Relaxed structures: amorphous In73Sn16Ga11 oxide

A learned potential made each cell by melting and quenching, and DFT then relaxed it at 0 K.

A cell of the glass, with its volume free (Ga4In28O60Sn6), relaxed in r2SCAN+rVV10:
98
Lattice="10.8232 0 0 0 10.8232 0 0 0 10.8232" pbc="T T T"
In 3.239 7.943 0.113
In 3.025 4.072 0.329
O 9.49 10.676 0.254
O 10.568 5.622 0.384
Sn 6.853 7.521 0.429
O 4.132 2.183 0.462
O 2.329 6.076 0.538
O 6.744 3.674 0.622
O 9.515 2.773 0.791
In 0.322 1.139 0.854
O 8.792 7.896 0.894
O 0.542 8.588 0.972
O 2.339 0.14 1.198
O 1.499 2.859 1.187
In 7.702 1.964 1.542
O 6.296 6.381 1.924
Sn 10.323 7.071 1.936
In 10.751 4.039 1.994
O 6.635 8.996 1.967
In 8.78 9.794 2.015
O 3.544 8.189 2.139
In 3.364 1.667 2.331
O 3.913 4.386 2.295
In 5.936 4.471 2.462
O 10.702 0.067 2.61
O 9.184 5.521 2.627
In 1.578 9.517 2.698
O 5.234 0.865 2.803
In 2.794 6.252 2.906
O 8.093 0.606 3.096
O 1.318 4.845 3.303
O 0.953 7.524 3.332
In 4.908 9.569 3.313
O 7.258 3.163 3.362
In 7.416 7.294 3.421
O 9.224 8.283 3.491
O 2.127 1.723 3.93
O 10.149 2.98 3.851
O 3.016 9.943 4.116
In 6.496 1.497 4.374
In 9.943 0.919 4.468
In 8.738 4.545 4.465
O 6.833 5.569 4.491
O 6.157 8.348 4.731
In 1.288 3.362 4.754
O 3.676 6.394 4.781
O 0.237 10.054 5.093
In 10.552 8.023 5.284
O 5.419 10.744 5.335
In 2.009 0.323 5.527
O 10.09 5.956 5.453
O 8.193 0.839 5.712
In 5.491 6.539 5.785
In 7.27 9.729 5.981
O 0.46 1.769 6.195
O 6.09 2.361 6.349
O 3.387 2.248 6.448
O 8.805 3.81 6.398
O 1.659 4.41 6.472
O 8.709 8.334 6.462
In 2.611 6.333 6.58
O 1.32 7.939 6.684
Sn 4.773 0.874 7.007
O 4.518 5.095 7.135
In 10.485 4.898 7.191
Sn 7.844 2.369 7.261
O 2.921 10.581 7.337
O 3.947 7.874 7.352
O 6.635 6.997 7.574
O 6.366 10.384 7.791
Sn 3.182 3.683 7.886
Ga 2.422 8.867 7.909
O 9.018 1.23 8.349
In 0.263 1.782 8.295
Sn 8.556 7.566 8.359
O 10.174 6.413 8.585
In 5.366 8.676 8.607
O 2.143 5.449 8.655
O 7.092 3.479 8.843
O 10.247 3.655 8.847
In 5.87 5.407 8.835
O 4.73 1.497 8.869
O 9.619 9.192 8.872
O 2.103 2.533 9.128
O 1.52 8.131 9.477
In 8.051 10.666 9.517
O 4.468 4.074 9.586
O 0.907 0.242 9.69
O 7.202 8.73 9.656
O 3.754 9.548 9.675
Ga 0.923 6.252 9.804
O 7.702 6.09 9.857
In 3.081 0.723 10.012
Ga 5.721 2.535 10.154
In 8.751 4.25 10.204
O 5.116 7.108 10.178
Ga 0.084 9.385 10.152
O 6.852 1.074 10.685

A cell of the glass, with its volume free (Ga4In28O60Sn6), relaxed in r2SCAN+rVV10:
98
Lattice="10.8472 0 0 0 10.8472 0 0 0 10.8472" pbc="T T T"
Ga 4.244 3.652 0.054
In 4.108 8.568 0.539
O 8.257 0.029 0.61
O 10.694 1.844 0.725
O 10.576 9.237 0.726
In 1.029 0.048 0.78
O 8.159 2.901 0.827
O 3.034 4.8 0.787
O 4.906 2.176 0.941
In 7.43 6.382 1.007
In 1.228 3.669 1.102
Ga 8.744 9.169 1.227
Ga 9.023 1.46 1.497
In 0.316 7.17 1.484
O 5.486 7.216 1.631
In 6.479 3.45 1.881
O 2.351 7.54 1.884
O 0.074 5.102 2.067
O 9.18 7.382 2.186
In 3.753 1.005 2.285
O 4.347 9.776 2.341
O 2.192 2.483 2.413
In 3.771 5.932 2.394
O 7.658 5.08 2.586
O 1.865 10.74 2.619
O 7.817 9.393 2.885
O 4.85 4.192 3.045
O 9.364 0.957 3.241
In 5.884 8.615 3.354
O 6.87 2.233 3.534
In 9.472 5.025 3.557
In 2.473 8.799 3.603
O 0.12 9.115 3.771
In 0.394 0.473 4.059
O 2.501 5.344 4.054
O 4.224 7.507 4.074
Sn 9.105 8.351 4.145
O 4.065 1.715 4.238
In 2.376 3.277 4.307
In 7.768 0.774 4.735
O 0.476 2.549 4.736
Sn 5.481 3.142 4.701
O 10.002 6.664 4.819
O 6.064 10.154 4.888
O 7.345 7.457 4.952
O 2.685 10.386 5.005
O 8.982 4.143 5.421
O 5.983 4.952 5.392
In 4.068 5.852 5.357
O 8.592 9.765 5.614
In 4.453 0.231 5.833
O 1.998 7.909 5.882
O 3.679 3.645 5.991
O 6.157 1.785 6.05
O 0.243 10.762 6.104
Ga 1.654 9.7 6.336
In 7.685 5.572 6.383
O 8.988 1.474 6.501
Sn 10.347 3.027 6.474
In 0.322 6.812 6.55
In 6.654 8.798 6.504
O 0.684 4.764 6.981
O 4.627 9.035 6.983
Sn 9.506 10.513 7.333
O 3.869 5.971 7.385
O 1.134 2.259 7.513
O 4.003 1.135 7.658
O 9.387 6.124 7.677
In 2.455 3.923 7.753
O 6.801 7.049 7.788
O 10.14 8.586 7.757
In 5.507 2.551 7.864
Sn 3.286 7.828 7.909
O 6.704 4.315 8.01
O 2.216 9.637 8.079
O 7.72 9.769 8.199
O 1.497 7.024 8.416
O 9.607 3.365 8.586
In 5.409 5.738 8.917
In 8.49 7.66 8.929
O 4.086 3.747 9.042
O 10.458 0.029 9.101
Sn 10.384 5.249 9.208
In 3.342 0.15 9.315
O 6.791 1.756 9.255
In 0.303 1.984 9.402
In 0.633 8.759 9.447
O 4.271 7.362 9.641
In 7.761 3.534 9.723
O 1.003 4.074 9.875
In 6.894 10.678 9.932
O 8.483 5.495 10.153
O 10.573 6.97 10.287
O 4.974 10.162 10.277
O 2.171 1.455 10.412
O 2.298 9.488 10.62
O 5.928 4.688 10.838
O 7.692 8.259 10.767

A cell of the glass, with its volume free (Ga4In28O60Sn6), relaxed in r2SCAN+rVV10:
98
Lattice="10.7687 0 0 0 10.7687 0 0 0 10.7687" pbc="T T T"
In 3.558 1.523 0.002
O 2.87 5.678 0.05
In 8.98 2.64 0.343
O 7.259 1.426 0.407
O 5.823 5.929 0.383
O 10.765 4.004 0.494
O 6.329 9.074 0.743
Sn 10.562 10.597 0.737
In 9.695 5.712 1.053
In 4.966 7.666 1.275
O 3.125 8.585 1.331
O 1.592 0.626 1.388
O 0.875 6.775 1.439
In 8.155 8.436 1.608
O 4.338 0.84 1.809
O 9.746 1.301 1.941
In 0.791 2.507 1.982
O 8.402 4.236 2.025
O 2.605 3.419 2.181
In 2.348 5.426 2.202
In 6.347 1.327 2.333
O 5.584 3.333 2.467
In 6.335 5.232 2.522
O 10.064 9.57 2.497
O 9.169 6.932 2.623
O 6.53 7.396 2.729
In 2.898 10.282 2.652
O 4.176 6.24 2.78
O 7.427 10.078 3.076
In 0.203 7.742 3.337
In 3.98 2.737 3.625
O 7.924 1.904 3.697
Sn 9.155 0.229 3.792
O 10.655 3.01 3.808
Ga 6.291 8.81 3.928
O 1.558 6.154 4.019
O 4.491 9.24 4.001
Sn 8.798 3.81 4.086
O 1.877 8.953 4.065
O 2.562 1.158 4.154
O 5.34 1.191 4.387
In 3.338 7.373 4.447
O 7.175 5.067 4.482
O 10.703 0.247 5.106
O 9.845 5.311 5.12
O 10.037 8.24 5.161
In 0.937 2.056 5.42
O 4.417 3.774 5.399
In 3.835 0.129 5.531
O 6.952 8.147 5.478
O 8.198 0.096 5.747
O 1.798 3.922 5.693
In 8.591 6.875 5.749
In 6.718 1.741 5.815
Ga 0.808 5.465 5.832
O 8.428 2.965 5.924
O 4.539 6.624 5.935
In 0.927 9.117 6.09
In 5.918 4.992 6.279
O 1.622 7.057 6.468
Ga 3.231 3.436 6.791
O 3.012 9.409 6.824
O 2.655 1.643 6.918
O 5.378 10.747 6.913
In 7.107 9.503 7.029
Ga 9.451 0.49 7.157
O 7.746 5.589 7.246
O 10.52 2.004 7.315
O 5.945 3.017 7.313
In 9.106 3.912 7.597
In 3.36 6.844 7.598
O 0.124 4.852 7.664
O 8.541 8.068 7.79
O 10.738 10.003 7.793
O 3.117 4.719 8.208
O 7.881 0.503 8.286
O 5.374 5.895 8.412
Sn 4.21 9.889 8.51
In 1.188 1.175 8.677
O 6.048 8.778 8.715
In 7.157 6.808 8.987
In 6.49 2.256 9.145
In 10.039 8.288 9.191
O 3.489 8.045 9.3
O 8.165 3.554 9.422
In 1.22 4.612 9.43
O 0.794 6.752 9.387
O 2.712 0.028 9.48
O 5.239 0.53 9.607
O 2.061 2.731 9.84
Sn 4.511 4.945 9.926
O 10.344 1.248 10.103
In 7.07 10.311 10.084
O 4.934 3.109 10.287
O 8.676 6.906 10.433
O 0.703 9.168 10.479
Sn 1.999 7.694 10.685
O 8.934 9.582 10.71

A cell of the glass, with its volume free (Ga4In28O60Sn6), relaxed in r2SCAN+rVV10:
98
Lattice="10.8038 0 0 0 10.8038 0 0 0 10.8038" pbc="T T T"
O 9.915 1.617 0.246
Sn 6.196 10.471 0.185
O 10.311 7.046 0.258
Sn 8.228 2.734 0.359
O 4.541 5.691 0.47
In 8.605 8.43 0.619
O 1.299 4.015 0.7
O 6.698 4.008 0.7
O 3.828 2.781 1.004
O 4.572 0.146 1.349
O 2.046 0.894 1.385
O 7.16 1.159 1.446
In 10.422 5.151 1.517
In 0.053 0.275 1.597
O 4.027 8.054 1.625
O 6.932 9.246 1.764
O 1.169 9.111 2.016
O 8.936 3.474 2.094
In 5.266 1.982 2.301
In 3.123 9.763 2.421
O 9.381 9.752 2.395
In 2.149 2.798 2.562
O 8.92 6.267 2.58
Ga 4.181 6.415 2.602
In 7.296 4.811 2.716
Ga 7.844 10.752 2.847
O 3.481 4.712 3.179
O 5.98 6.461 3.16
O 0.684 4.222 3.271
O 0.554 1.341 3.432
O 6.209 3.25 3.563
In 10.606 8.461 3.552
In 9.877 2.867 3.838
O 3.737 1.944 3.869
O 2.988 7.205 3.889
In 6.562 8.33 3.929
O 8.806 1.003 4.137
O 6.555 10.445 4.182
O 3.555 9.986 4.379
In 1.879 5.535 4.532
Ga 9.137 6.162 4.519
O 0.132 6.646 4.5
O 8.597 4.351 4.579
O 8.57 8.077 4.609
In 4.594 3.684 4.824
O 0.256 9.267 5.396
In 10.787 0.486 5.451
In 3.467 8.311 5.598
In 3.905 0.673 5.775
In 7.575 0.71 5.794
O 10.396 2.524 5.872
O 2.54 4.062 5.894
O 5.579 8.087 5.857
O 5.336 5.188 6.027
O 8.655 6.084 6.33
O 1.895 0.867 6.51
O 2.593 6.723 6.601
O 4.504 2.464 6.723
O 7.352 2.6 6.705
In 9.45 8.4 6.702
In 8.903 3.968 6.8
In 6.698 6.455 6.941
O 9.142 10.588 6.933
O 6.005 0.339 7.114
In 1.319 2.841 7.125
O 3.593 9.747 7.207
In 3.899 4.985 7.454
O 7.607 8.189 7.742
In 5.76 9.214 7.789
O 10.339 6.819 7.972
O 10.6 3.946 8.1
Ga 1.861 10.485 8.082
Sn 5.988 2.185 8.176
Sn 1.471 6.917 8.204
O 0.894 8.909 8.209
O 7.545 4.991 8.459
O 0.375 1.071 8.569
O 5.12 6.565 8.644
O 2.241 5.046 8.684
O 5.04 3.861 9.042
In 9.312 0.281 9.094
O 7.768 1.965 9.342
O 2.444 2.505 9.381
In 9.167 6.014 9.425
O 5.205 1.125 9.787
O 5.21 9.225 9.781
In 0.337 2.918 9.885
O 2.497 10.271 9.868
Sn 6.201 5.299 10
O 2.26 7.229 10.041
O 7.792 9.936 9.982
In 4.237 7.613 10.413
In 3.137 4.311 10.481
O 9.505 4.281 10.534
Sn 3.319 1.13 10.608
O 7.512 6.746 10.602
In 1.018 8.702 10.644
O 10.202 9.853 10.668

A cell of the glass, with its volume free (Ga4In28O62Sn7), relaxed in r2SCAN+rVV10:
101
Lattice="10.9935 0 0 0 10.9935 0 0 0 10.9935" pbc="T T T"
O 3.436 1.076 0.019
O 0.522 1.24 0.213
O 8.027 5.716 0.326
O 10.852 8.599 0.336
O 9.048 2.691 0.46
O 4.907 9.226 0.917
Ga 3.779 10.61 1.046
In 10.322 4.202 1.271
O 2.136 9.884 1.316
In 2.057 2.199 1.369
In 7.792 1.247 1.466
O 2.768 6.528 1.48
O 9.441 10.699 1.47
O 4.978 5.191 1.675
O 10.827 6.301 1.732
In 1.289 7.931 1.764
Sn 8.315 9.055 1.873
In 6.928 5.743 2.161
O 6.661 7.788 2.195
O 6.94 10.481 2.239
O 0.997 3.717 2.432
O 3.599 2.985 2.699
O 8.823 4.711 2.679
O 4.283 0.198 2.811
In 2.989 5.059 2.94
In 5.422 9.241 3.09
O 1.312 1.037 3.248
O 6.761 2.239 3.174
O 9.081 7.813 3.225
In 10.541 10.899 3.18
O 9.553 1.98 3.404
O 0.801 9.151 3.445
Sn 4.869 1.961 3.817
In 10.271 6.083 3.77
Sn 8.248 3.43 4.143
O 3.553 8.762 4.098
O 6.844 4.951 4.21
O 1.395 6.118 4.219
In 2.579 10.643 4.211
In 0.408 2.711 4.287
O 8.939 10.34 4.378
O 3.967 5.728 4.7
O 10.045 4.278 5.008
O 6.23 8.765 5.105
In 1.226 8.167 5.232
In 8.477 8.438 5.16
O 3.896 0.934 5.295
O 2.105 3.225 5.339
Ga 5.486 4.93 5.413
O 5.045 3.16 5.538
O 10.364 7.386 5.561
In 4.378 7.656 5.671
In 8.543 0.643 5.914
O 1.348 10.137 5.94
O 8.095 2.717 5.988
In 2.012 5.182 6.108
O 10.568 1.453 6.18
O 7.972 6.764 6.285
Sn 3.494 2.434 6.717
O 2.443 7.194 6.672
O 6.672 0.563 6.879
O 5.333 6.078 6.884
O 8.597 9.698 7.001
In 6.366 9.549 7.139
Ga 0.719 0.368 7.199
In 9.801 3.345 7.162
In 9.757 6.423 7.335
O 4.312 9.072 7.339
O 0.251 4.993 7.38
O 2.344 1.073 7.687
O 2.96 4.091 7.725
Ga 6.904 6.398 7.768
O 4.745 1.822 8.376
O 8.169 5.227 8.407
In 3.089 7.736 8.621
O 6.964 8.081 8.591
In 3.791 10.863 8.588
O 0.183 2.623 8.671
O 8.483 2.587 8.742
O 10.835 10.825 8.794
In 6.85 1.192 8.874
O 10.117 7.656 8.903
In 9.111 9.428 9.027
In 1.372 4.332 9.225
O 2.486 9.533 9.429
O 5.729 10.353 9.373
O 2.399 6.136 9.675
O 8.469 0.213 9.944
Sn 9.975 1.629 9.918
O 5.421 4.588 9.926
O 4.741 7.281 9.962
In 7.562 4.085 10.119
In 4.521 2.748 10.284
O 10.635 4.855 10.328
Sn 6.091 8.639 10.414
In 0.936 10.233 10.622
O 6.493 2.134 10.826
In 9.847 6.78 10.796
O 2.777 3.786 10.923
O 8.054 8.579 10.911
Sn 3.949 5.694 10.981
